Relaxed surfaces of InFeO3 (Pnma)

Miller indices refer to the conventional cell with roughly a = 5.4 Å, b = 7.7 Å, c = 5.2 Å. A slab's termination, or an adsorbate's site, needn't be the most stable one. Unless it was free, the lattice is the bulk crystal's, which may come from another functional.

A (121) slab (16 Fe, 16 In and 48 O atoms), relaxed in r2SCAN+U with the first 32 atoms held:
80
Lattice="7.4889 0 0 -0.3215 10.7685 0 0 0 24.7359" pbc="T T F"
O 2.027 2.871 10.342
In 1.955 0.499 10.794
In 5.534 0.379 10.919
O 1.878 7.671 10.946
Fe 0.161 2.971 11.023
Fe 3.905 2.971 11.023
Fe 0 8.355 11.023
Fe 3.744 8.355 11.023
In 2.277 5.562 11.127
O 5.61 9.039 11.099
In 5.856 5.442 11.251
O 5.784 3.071 11.704
O 0.384 4.869 11.845
O 3.565 1.271 11.998
O 4.245 6.672 11.981
O 0.717 9.924 12.185
O 3.188 4.186 12.551
O 0.661 2.071 12.738
O 7.149 7.439 12.755
O 3.521 9.242 12.891
O 5.932 0.272 13.032
In 5.538 8.669 13.485
O 5.784 5.072 13.637
In 1.629 8.548 13.609
Fe 0.321 0.372 13.713
Fe 4.066 0.372 13.713
Fe 0.161 5.756 13.713
Fe 3.905 5.756 13.713
In 6.182 2.963 13.817
O 2.027 6.44 13.79
In 2.272 2.843 13.942
O 2.2 0.472 14.394
O 2.889 9.328 7.283
O 7.306 2.019 7.43
O -0.013 7.346 7.436
O 3.441 3.689 7.567
O 5.615 5.194 7.688
In 5.585 3.083 8.113
In 1.651 2.909 8.235
O 5.481 10.324 8.183
Fe 3.495 10.693 8.303
Fe 0.079 0.351 8.411
Fe 3.832 5.453 8.369
Fe -0.15 5.713 8.434
In 1.827 8.012 8.405
In 5.864 8.281 8.446
O 2.026 0.812 8.494
O 1.862 5.769 8.786
O 4.028 7.388 9.006
O 7.262 3.927 9.305
O 0.305 9.333 9.297
O 4.639 1.765 9.463
O 6.745 6.803 9.943
O 4.175 4.704 10.118
O 3.304 10.034 10.127
O 7.402 1.106 10.234
O 4.313 2.236 14.501
O 0.601 4.076 14.609
O -0.27 9.407 14.618
O 4.649 7.308 14.793
O 7.076 1.577 15.272
O 3.6 4.778 15.439
O 4.132 10.184 15.431
O -0.123 6.723 15.73
O 2.043 8.342 15.95
O 2.2 2.531 16.241
Fe 4.148 2.992 16.325
In 5.53 5.83 16.29
In 2.078 6.098 16.331
Fe 4.055 8.397 16.302
Fe 0.41 3.418 16.433
Fe 0.073 8.658 16.367
In 2.575 0.433 16.5
In 6.13 0.26 16.623
O 5.913 3.787 16.553
O 5.779 8.917 17.048
O 0.465 10.422 17.169
O 4.41 1.324 17.306
O 3.918 6.764 17.3
O 1.016 4.783 17.453

A (011) slab (12 Fe, 12 In and 36 O atoms), relaxed in r2SCAN+U:
60
Lattice="5.4079 0 0 0 9.3176 0 0 0 27.258" pbc="T T F"
O 0.282 1.503 6.776
Fe 5.3 3.11 7.549
O 0.448 4.918 7.634
In 0.194 0.113 8.207
O 3.474 3.114 8.164
O 4.477 7.735 8.22
In 2.38 4.904 8.495
O 1.85 6.992 8.634
O 0.946 2.759 9.138
Fe 0.074 6.374 9.052
Fe 2.677 1.948 9.514
O 4.229 0.756 9.786
O 1.606 0.284 9.878
O 3.952 5.326 9.881
In 3.113 8.02 9.947
O 1.193 5.177 10.511
In 5.204 3.605 10.675
O 5.126 7.72 10.837
O 3.13 2.999 11.087
Fe 0.076 0.323 11.312
Fe 2.839 5.038 11.582
O 2.53 7.008 11.896
O 0.499 2.222 12.074
In 0.439 6.572 12.42
O 3.918 0.305 12.589
O 4.594 4.824 12.559
In 2.505 1.911 12.846
O 1.217 9.16 12.94
O 1.86 4.553 13.231
Fe 2.876 8.179 13.445
Fe 0.172 3.594 13.813
O 4.564 7.22 14.027
O 3.921 2.613 14.318
In 5.209 0.544 14.412
O 1.215 2.15 14.669
O 1.89 6.949 14.699
In 3.143 5.201 14.838
O 3.203 0.234 15.184
O 5.234 4.765 15.362
Fe 0.135 6.735 15.676
Fe 2.78 2.132 15.946
O 0.426 8.774 16.171
O 2.423 4.053 16.421
In 2.5 8.168 16.583
O 3.897 6.595 16.747
In 0.409 3.753 17.311
O 4.31 2.171 17.38
O 1.248 6.446 17.377
O 1.525 1.699 17.472
Fe 5.381 0.507 17.744
O 3.65 9.014 18.12
Fe 2.778 5.399 18.206
O 4.554 4.781 18.624
In 5.084 6.869 18.763
O 1.773 4.038 19.038
In 2.898 2.342 19.051
O 0.77 8.659 19.094
O 3.152 6.855 19.624
Fe 2.596 8.663 19.709
O 2.986 0.952 20.482

A (120) slab (16 Fe, 16 In and 48 O atoms), relaxed in r2SCAN+U with the first 32 atoms held:
80
Lattice="5.1805 0 0 0 13.3027 0 0 0 26.3911" pbc="T T F"
Fe 0 6.539 10.834
Fe 0 13.191 10.834
O 1.594 1.065 11.006
O 3.27 3.492 11.033
In 5.061 10.137 11.029
O 4.185 8.196 11.35
O 1.594 7.081 11.893
O 4.185 0.91 12.236
In 2.471 5.14 12.214
O 0.68 11.785 12.209
Fe 2.59 2.086 12.408
Fe 2.59 8.738 12.408
O 0.996 3.263 12.58
O 4.5 5.69 12.608
In 2.71 12.335 12.603
O 3.586 10.394 12.924
O 0.996 9.28 13.467
O 1.91 0.681 13.784
O 3.586 3.108 13.811
In 0.12 7.339 13.788
Fe 0 4.285 13.983
Fe 0 10.936 13.983
In 5.061 1.231 14.177
O 1.594 5.461 14.155
O 3.27 7.889 14.182
O 4.185 12.593 14.498
O 1.594 11.478 15.041
O 0.68 2.88 15.358
O 4.185 5.307 15.385
In 2.471 9.537 15.362
Fe 2.59 6.483 15.557
Fe 2.59 13.135 15.557
O 0.802 0.7 7.117
O 3.973 7.564 7.369
O 1.707 5.208 7.532
O 1.14 10.319 7.541
In 0.09 12.132 7.562
Fe 5.174 2.206 7.859
In 4.986 5.768 7.864
Fe 0.063 8.834 7.887
O 3.26 12.348 7.921
O 4.17 3.779 8.004
O 1.534 2.67 8.848
In 2.411 0.724 9.008
Fe 2.493 4.379 8.986
O 0.806 7.521 9.083
O 4.024 9.736 9.052
Fe 2.54 11.013 9.202
O 4.425 1.301 9.448
In 2.821 7.887 9.381
O 1.037 12.257 9.459
O 3.663 5.981 9.681
O 1.029 4.926 10.344
O 1.873 9.623 10.556
In 0.103 3.004 10.689
O 3.629 11.94 10.658
In 2.693 3.367 15.701
O 1.039 7.734 15.733
O 4.463 10.051 15.836
O 3.62 1.446 16.048
O 1.073 0.39 16.711
O 1.835 5.07 16.944
O 3.627 7.416 16.933
In 0.23 11.787 17.01
Fe 5.13 8.661 17.189
O 1.434 9.939 17.339
O 3.396 12.153 17.31
Fe 5.083 1.992 17.404
In 5.002 5.647 17.382
O 4.124 3.702 17.541
O 1.579 2.592 18.388
In 2.396 0.603 18.526
Fe 2.584 4.165 18.532
O 0.67 7.326 18.471
Fe 2.652 10.84 18.505
In 2.681 7.541 18.829
O 4.296 1.165 18.859
O 3.729 9.355 18.853
O 1.381 12.111 19.023
O 3.392 5.671 19.275

A (100) slab (8 Fe, 8 In and 24 O atoms), relaxed in r2SCAN+U with the first 16 atoms held:
40
Lattice="5.1805 0 0 0 7.7447 0 0 0 24.5653" pbc="T T F"
In 0.12 1.936 10.597
O 1.91 5.809 10.589
Fe 2.59 0 10.931
Fe 2.59 3.872 10.931
O 3.27 1.936 11.273
In 5.061 5.809 11.265
O 0.996 0.545 11.987
O 0.996 3.327 11.987
O 3.586 4.417 12.578
O 3.586 7.2 12.578
In 2.471 1.936 13.301
O 0.68 5.809 13.293
Fe 0 0 13.635
Fe 0 3.872 13.635
O 4.5 1.936 13.977
In 2.71 5.809 13.969
O 3.351 4.038 7.404
O 3.35 7.582 7.402
O 0.527 5.809 7.879
In 2.672 1.936 8.132
Fe 5.046 4.009 8.3
In 2.563 5.81 8.345
Fe 5.045 7.609 8.3
O 4.707 1.936 8.458
O 1.526 0.536 9.282
O 1.527 3.336 9.283
O 4.21 4.366 9.968
O 4.208 7.249 9.966
O 1.62 0.494 14.597
O 1.618 3.377 14.599
O 4.117 4.408 15.283
O 4.117 7.208 15.283
O 2.117 5.809 16.107
In 5.153 1.937 16.22
Fe 2.455 0.137 16.265
Fe 2.455 3.736 16.266
In 0.082 5.809 16.433
O 3.117 1.936 16.687
O 0.76 0.165 17.162
O 0.76 3.71 17.163
